Relaxed structures: amorphous SiO2/HfO2 with an oxide layer of 50% Nb and 50% Pa

Each slab has the added oxide between SiO2 below and HfO2 above. Learned potentials melted, quenched and relaxed it. DFT then relaxed only its middle, for up to 12 steps.

A slab (Hf24Nb4O116Pa4Si24), relaxed in r2SCAN:
172
Lattice="10.5 0 0 0 10.5 0 0 0 30" pbc="T T F"
O 8.124 0.929 5.393
O 7.974 6.078 5.536
O 9.106 3.44 5.593
O 7.489 8.835 5.61
O 5.513 0.102 5.706
O 0.269 1.223 5.665
Si 9.298 1.867 6.031
Si 7.098 10.354 6.054
O 2.879 0.58 6.205
O 4.642 2.486 6.297
Si 8.251 4.642 6.315
O 5.643 7.14 6.33
Si 7.268 7.373 6.29
O 6.774 4.021 6.515
O 1.047 9.253 6.469
Si 1.318 0.357 6.585
Si 4.408 0.924 6.589
O 4.247 4.987 6.552
O 2.831 7.26 6.649
Si 5.257 3.793 6.984
Si 4.265 6.544 6.972
Si 1.547 7.996 7.375
O 7.22 0.104 7.666
O 9.171 1.807 7.651
O 9.016 5.047 7.704
O 0.276 7.023 7.658
O 8.074 7.434 7.723
O 1.049 0.831 8.122
O 4.71 0.629 8.179
Si 9.333 6.546 8.278
O 5.75 8.758 8.483
O 5.366 3.629 8.596
O 4.401 6.579 8.594
Si 6.03 10.327 8.72
Si 10.263 1.562 8.803
O 2.059 8.61 8.783
O 2.837 3.448 9.156
O 0.24 2.956 9.428
Si 5.214 7.63 9.532
Si 4.329 3.553 9.814
O 9.462 0.632 9.898
O 9.183 6.711 9.896
O 6.728 0.205 10.145
Si 1.581 3.334 10.213
O 7.861 2.661 10.29
Si 2.468 8.556 10.337
O 6.521 7.172 10.362
O 4.066 8.256 10.5
Si 8.052 1.046 10.595
O 4.687 2.299 10.79
O 1.36 4.805 10.829
O 4.364 4.852 10.825
O 2.152 10.025 10.895
Si 7.97 6.785 11.021
O 1.609 7.43 11.133
O 1.913 2.15 11.286
O 7.779 5.209 11.465
Si 1.726 0.672 11.93
Si 1.431 6.018 11.887
Nb 8.031 3.458 12.002
O 8.151 1.188 12.223
O 8.321 7.63 12.332
Si 4.961 2.362 12.397
O 9.95 3.5 12.4
Si 4.108 5.024 12.428
O 0.247 0.531 12.502
O 6.324 3.162 12.668
O 5.069 0.847 12.95
O 2.716 5.752 12.861
O 0.212 5.98 12.935
O 5.177 6.15 12.924
O 3.963 3.51 13.033
O 2.629 0.478 13.262
O 4.021 8.692 13.279
Si 4.03 10.297 13.656
Si 4.931 7.461 13.876
Pa 9.537 1.186 14.045
Nb 9.889 4.64 14.11
O 8.286 3.246 14.222
O 6.316 8.156 14.25
O 8.45 5.778 14.367
Hf 8.218 7.802 14.385
O 8.792 9.745 14.657
O 0.211 3.011 14.955
O 4.31 10.341 15.226
O 4.394 6.782 15.281
O 0.499 0.499 15.486
O 5.572 3.063 15.565
O 0.275 5.604 15.617
O 2.58 4.145 15.977
O 8.603 1.425 16.122
O 9.751 8.042 16.092
Pa 2.259 6.235 16.23
Pa 7.362 3.057 16.408
O 7.484 7.1 16.423
Hf 1.183 2.245 16.595
O 3.133 1.715 16.815
O 2.731 8.189 16.849
Hf 9.641 10.072 16.808
Hf 4.184 3.509 17.031
Hf 5.646 6.886 17.039
Nb 4.555 0.013 17.084
O 8.697 4.815 17.312
Nb 9.551 6.521 17.276
O 5.772 1.277 17.43
O 6.065 4.746 17.434
O 5.497 8.899 17.359
O 3.8 5.609 17.701
O 0.159 1.055 17.933
O 0.678 3.623 17.943
O 0.894 6.622 17.926
O 8.019 10.155 18.094
O 0.193 9.143 18.39
O 7.417 2.869 18.682
O 3.481 10.328 18.703
Hf 2.12 8.508 18.787
O 8.767 6.945 18.936
O 3.754 3.196 18.973
O 6.214 6.936 18.984
Hf 7.449 8.664 19.25
Pa 7.35 4.947 19.406
O 3.067 7.132 19.728
Hf 0.306 3.292 19.82
Hf 0.122 0.182 19.871
Hf 3.601 5.266 19.866
Hf 7.281 1.098 19.991
Hf 3.639 1.411 20.066
O 1.608 1.754 20.13
O 9.3 1.761 20.163
O 6.126 9.734 20.193
O 5.534 1.823 20.415
O 1.903 4.434 20.448
O 9.13 4.423 20.367
O 5.496 4.649 20.397
O 1.808 9.628 20.442
O 8.879 9.605 20.442
O 0.261 0.443 22.057
O 3.76 0.45 22.054
O 7.26 0.45 22.056
O 0.264 5.692 22.061
O 3.761 5.701 22.059
O 7.26 5.702 22.061
O 7.264 3.176 22.249
O 0.261 8.416 22.242
O 0.263 3.167 22.252
O 3.761 3.175 22.255
O 3.762 8.423 22.256
O 7.26 8.423 22.255
Hf 2.011 4.288 22.544
Hf 5.513 4.292 22.54
Hf 9.015 4.29 22.543
Hf 2.01 9.537 22.535
Hf 5.511 9.54 22.541
Hf 9.012 9.539 22.537
Hf 0.261 1.699 23.642
Hf 3.76 1.702 23.64
Hf 7.261 1.706 23.638
Hf 0.261 6.954 23.641
Hf 3.76 6.952 23.645
Hf 7.261 6.955 23.646
O 2.01 0.407 24.008
O 5.508 0.412 24.011
O 9.01 0.409 24.009
O 2.014 5.659 24.015
O 5.509 5.661 24.014
O 9.011 5.661 24.014
O 2.009 2.849 24.072
O 5.514 2.852 24.064
O 9.011 2.851 24.069
O 2.006 8.101 24.067
O 5.511 8.103 24.073
O 9.015 8.104 24.065

A slab (Hf24Nb4O116Pa4Si24), relaxed in r2SCAN:
172
Lattice="10.5 0 0 0 10.5 0 0 0 30" pbc="T T F"
O 7.371 4.934 5.45
O 4.651 5.591 5.422
O 6.246 7.569 5.636
O 1.428 1.684 5.697
O 9.384 2.866 5.692
O 2.756 3.813 5.658
Si 6.162 5.963 5.939
O 9.777 0.232 5.961
O 4.251 1.66 6.124
Si 3.29 5.213 6.24
Si 10.389 1.69 6.265
Si 2.782 2.344 6.346
O 6.855 2.518 6.301
Si 8.045 3.649 6.278
O 2.093 6.323 6.253
O 6.211 10.37 6.262
O 8.3 8.687 6.41
O 0.492 8.458 6.6
Si 6.706 8.83 6.582
Si 5.757 1.38 6.737
Si 9.676 9.382 6.845
Si 1.117 7.121 7.291
O 6.214 5.723 7.544
O 8.59 4.231 7.718
O 3.717 4.89 7.771
O 10.267 6.33 7.777
O 10.495 1.789 7.897
O 2.528 2.356 7.964
O 6.161 8.542 8.079
O 5.701 1.542 8.35
O 9.468 9.701 8.416
Si 9.78 4.975 8.543
O 0.676 4.146 8.582
Si 5.046 5.304 8.576
O 2.06 7.514 8.562
Si 1.121 2.605 8.738
O 5.545 4.051 9.433
Si 5.312 8.178 9.42
O 4.815 6.625 9.466
O 3.941 9.068 9.487
Si 5.883 2.489 9.634
O 1.302 9.73 9.728
Si 2.423 8.548 9.763
Si 10.172 9.669 9.851
O 9.099 5.227 9.967
O 7.424 2.359 10.145
O 1.435 2.308 10.313
O 9.727 8.261 10.535
O 9.608 0.422 10.685
O 4.867 2.014 10.812
O 6.194 8.387 10.759
O 2.387 7.876 11.242
Si 9.206 4.838 11.52
O 10.088 3.453 11.624
O 6.615 0.345 11.839
Si 1.065 2.73 11.835
Pa 8.336 1.591 11.872
Si 9.584 7.744 12.06
Si 5.432 1.395 12.194
O 7.87 4.294 12.204
O 9.832 6.146 12.189
Si 6.489 7.888 12.273
O 5.993 6.323 12.363
O 1.984 3.811 12.609
O 8.085 8.037 12.588
O 0.786 1.481 12.81
Si 1.895 7.851 12.79
O 0.346 8.396 12.857
O 6.423 2.487 12.992
O 4.24 1.022 13.186
Nb 6.215 4.678 13.306
O 1.963 6.332 13.303
O 5.692 8.7 13.441
O 8.968 0.421 13.474
O 2.825 8.785 13.749
O 4.641 3.915 13.879
Si 1.653 4.846 13.853
O 0.126 4.65 14.374
Nb 0.049 0.699 14.494
O 6.945 5.304 14.807
Nb 4.407 8.646 14.848
O 4.338 6.805 14.928
Pa 4.267 2.024 15.088
O 2.545 4.606 15.19
O 0.131 9.502 15.278
O 1.93 1.396 15.383
O 9.67 1.858 15.565
O 4.415 10.453 15.687
O 7.182 0.438 16.203
O 5.932 2.749 16.279
Hf 10.212 4.998 16.293
O 8.986 6.704 16.309
Hf 3.163 6.052 16.463
O 1.088 6.576 16.517
O 6.122 8.354 16.453
O 8.366 4.179 16.731
O 3.356 8.159 16.732
Hf 8.033 2.106 16.935
O 3.522 2.593 17.042
O 4.938 5.216 16.965
Pa 7.062 6.062 16.96
Si 6.975 9.621 17.09
O 0.755 3.404 17.21
Pa 10.441 8.463 17.167
Nb 1.741 1.603 17.302
O 8.497 9.136 17.374
O 0.807 0.051 17.553
Hf 5.157 3.365 18.126
O 3.166 0.351 18.342
O 9.232 1.433 18.308
Hf 4.086 9.037 18.35
O 2.702 5.392 18.535
O 10.075 5.446 18.483
O 6.094 9.987 18.477
O 6.768 2.178 18.61
O 6.424 4.79 18.797
O 7.67 6.987 18.835
O 1.956 2.405 19.166
Hf 0.989 4.174 19.154
O 10.225 8.183 19.208
O 4.905 7.441 19.382
O 2.558 8.343 19.416
O 4.599 2.328 19.858
Hf 6.226 0.917 20.055
Hf 9.631 6.521 20.081
Hf 2.957 1.056 20.246
Hf 9.853 1.27 20.178
O 10.194 3.168 20.225
Hf 6.298 6.186 20.205
Hf 3.018 6.592 20.151
O 1.076 0.309 20.705
O 8.061 0.368 20.705
O 1.072 5.669 20.651
O 4.568 10.351 20.69
O 4.529 5.33 20.783
O 8.101 5.47 20.831
O 2.815 1.369 22.375
O 6.309 1.368 22.369
O 9.818 1.371 22.367
O 2.815 6.618 22.372
O 6.313 6.619 22.372
O 9.816 6.622 22.369
O 2.813 4.096 22.565
O 6.31 4.097 22.561
O 9.812 4.099 22.562
O 2.816 9.345 22.563
O 6.311 9.347 22.567
O 9.815 9.351 22.563
Hf 1.062 5.216 22.855
Hf 4.562 5.216 22.857
Hf 8.062 5.216 22.855
Hf 1.066 10.467 22.856
Hf 4.563 10.465 22.861
Hf 8.063 10.464 22.854
Hf 9.813 2.63 23.95
Hf 2.813 2.631 23.957
Hf 6.311 2.63 23.95
Hf 2.813 7.88 23.955
Hf 6.313 7.88 23.956
Hf 9.814 7.883 23.951
O 1.063 1.341 24.327
O 4.564 1.342 24.329
O 8.064 1.341 24.32
O 1.064 6.593 24.323
O 4.563 6.591 24.327
O 8.065 6.591 24.323
O 1.06 3.782 24.38
O 4.563 3.783 24.383
O 8.06 3.78 24.376
O 1.064 9.034 24.381
O 4.562 9.032 24.387
O 8.063 9.032 24.38

A slab (Hf24Nb4O116Pa4Si24), relaxed in r2SCAN:
172
Lattice="10.5 0 0 0 10.5 0 0 0 30" pbc="T T F"
O 0.847 8.879 5.205
O 0.932 1.259 5.42
O 0.265 6.257 5.532
O 2.784 7.264 5.547
Si 1.23 7.497 5.975
O 1.045 3.868 6.125
Si 0.783 10.255 6.056
O 8.918 4.305 6.194
O 5.348 8.243 6.157
O 4.71 5.647 6.285
Si 10.377 4.962 6.438
Si 4.135 7.156 6.404
Si 1.398 2.364 6.549
O 9.794 10.191 6.652
O 8.168 1.87 6.775
O 4.761 0.127 6.941
O 2.973 2.084 6.851
O 6.418 3.913 6.972
Si 7.937 3.423 7.149
O 2.071 10.156 7.074
Si 5.804 9.42 7.225
O 7.31 9.97 7.157
Si 8.584 0.428 7.399
Si 3.33 0.616 7.48
Si 5.347 4.935 7.6
O 1.03 7.616 7.604
O 0.608 2.029 7.93
O 10.328 5.417 8.001
O 3.703 7.353 7.963
O 4.253 4.157 8.51
O 5.888 6.121 8.622
O 8.192 3.64 8.722
O 5.713 8.797 8.729
Si 0.256 6.779 8.769
O 9.165 0.664 8.921
Si 4.938 7.411 9.019
O 3.46 0.611 9.088
Si 10.479 1.528 9.339
O 9.425 7.573 9.359
O 2.612 2.923 9.954
Si 3.887 3.908 10.046
O 1.131 6.429 10.086
O 1.112 0.755 10.193
Si 8.329 2.987 10.207
Si 2.622 1.344 10.257
O 9.916 2.686 10.324
O 4.338 7.563 10.475
O 7.471 1.643 10.576
O 3.334 5.223 10.734
Si 8.643 8.032 10.716
O 8.11 9.56 10.689
O 5.2 3.483 10.911
O 7.323 7.136 11.101
O 7.782 4.031 11.307
Si 1.997 5.864 11.331
O 5.659 10.442 11.289
Si 7.245 0.241 11.359
O 3.397 1.307 11.65
Si 6.316 3.925 12.01
Si 3.888 7.887 11.986
O 9.679 7.904 11.97
Si 4.372 0.185 12.244
O 3.417 9.394 12.216
O 1.258 4.777 12.265
O 2.567 7.016 12.322
Si 6.6 6.887 12.556
O 6.072 5.367 12.652
O 5.248 7.717 12.833
O 7.609 0.357 12.966
O 6.29 2.881 13.258
O 4.899 0.561 13.721
O 7.651 7.321 13.701
Si 0.721 4.557 13.778
Nb 9.569 7.559 13.838
O 0.112 3.079 13.983
O 10.232 5.845 13.978
O 2.411 1.246 14.308
Nb 6.769 1.412 14.336
O 0.382 8.771 14.399
O 1.748 4.514 15.069
O 8.188 2.051 15.23
O 4.251 8.782 15.187
Nb 1.433 2.376 15.36
Hf 3.806 0.252 15.556
O 9.165 7.843 15.813
O 5.854 0.902 15.998
O 0.133 1.302 16.185
O 1.803 7.044 16.282
Nb 0.598 8.486 16.354
O 2.022 9.748 16.369
O 9.375 5.024 16.458
O 2.793 1.674 16.703
O 6.263 6.351 16.747
Pa 4.604 7.838 16.908
Pa 8.984 2.906 17.145
Hf 0.81 5.408 17.114
O 0.936 3.375 17.231
O 6.761 8.786 17.198
O 7.14 3.637 17.425
Pa 8.022 6.95 17.506
O 4.335 9.984 17.488
Hf 1.403 0.603 17.912
O 10.406 7.138 17.948
O 10.475 9.588 17.856
Hf 6.188 0.142 18.122
O 7.957 1.191 18.3
O 3.668 7.478 18.634
O 9.856 4.561 18.819
O 10.306 1.769 18.88
O 4.541 4.942 18.859
O 1.84 5.234 18.851
O 5.279 1.845 18.967
Hf 6.075 3.806 19.153
O 2.312 1.752 19.286
O 7.346 5.725 19.379
O 8.483 8.3 19.378
O 2.025 9.649 19.422
Hf 1.066 3.407 19.479
O 5.719 9.004 19.508
Pa 0.31 8.416 19.912
Hf 8.837 1.462 20.343
O 7.738 3.229 20.281
Hf 3.338 5.538 20.298
Hf 3.717 8.692 20.34
Hf 3.856 1.929 20.5
Hf 8.842 4.969 20.484
O 2.074 7.342 20.628
O 7.346 0.149 20.712
O 2.539 3.693 20.783
Hf 7.201 8.775 20.781
O 10.085 10.333 20.922
O 4.358 0.023 21.012
O 10.16 3.337 21.013
O 5.056 3.489 20.999
O 9.899 6.75 20.962
O 4.759 7.003 21.028
O 3.513 1.703 22.611
O 8.76 1.701 22.607
O 3.508 5.195 22.613
O 8.757 5.195 22.614
O 3.511 8.694 22.614
O 8.759 8.692 22.613
O 0.785 1.698 22.808
O 6.037 1.696 22.803
O 0.783 5.197 22.816
O 6.034 5.195 22.81
O 0.785 8.694 22.811
O 6.035 8.695 22.808
Hf 4.92 3.446 23.096
Hf 10.17 3.446 23.1
Hf 4.92 6.944 23.097
Hf 10.171 6.946 23.103
Hf 4.923 10.447 23.096
Hf 10.174 10.446 23.094
Hf 2.258 1.697 24.195
Hf 7.507 1.697 24.191
Hf 2.256 5.195 24.2
Hf 7.505 5.194 24.198
Hf 2.256 8.694 24.198
Hf 7.505 8.694 24.195
O 1.108 3.444 24.627
O 3.548 3.446 24.569
O 6.358 3.445 24.621
O 8.799 3.445 24.571
O 1.108 6.948 24.631
O 3.548 6.945 24.568
O 6.357 6.946 24.623
O 8.798 6.946 24.573
O 1.11 10.447 24.621
O 3.551 10.448 24.566
O 6.36 10.448 24.621
O 8.799 10.449 24.561
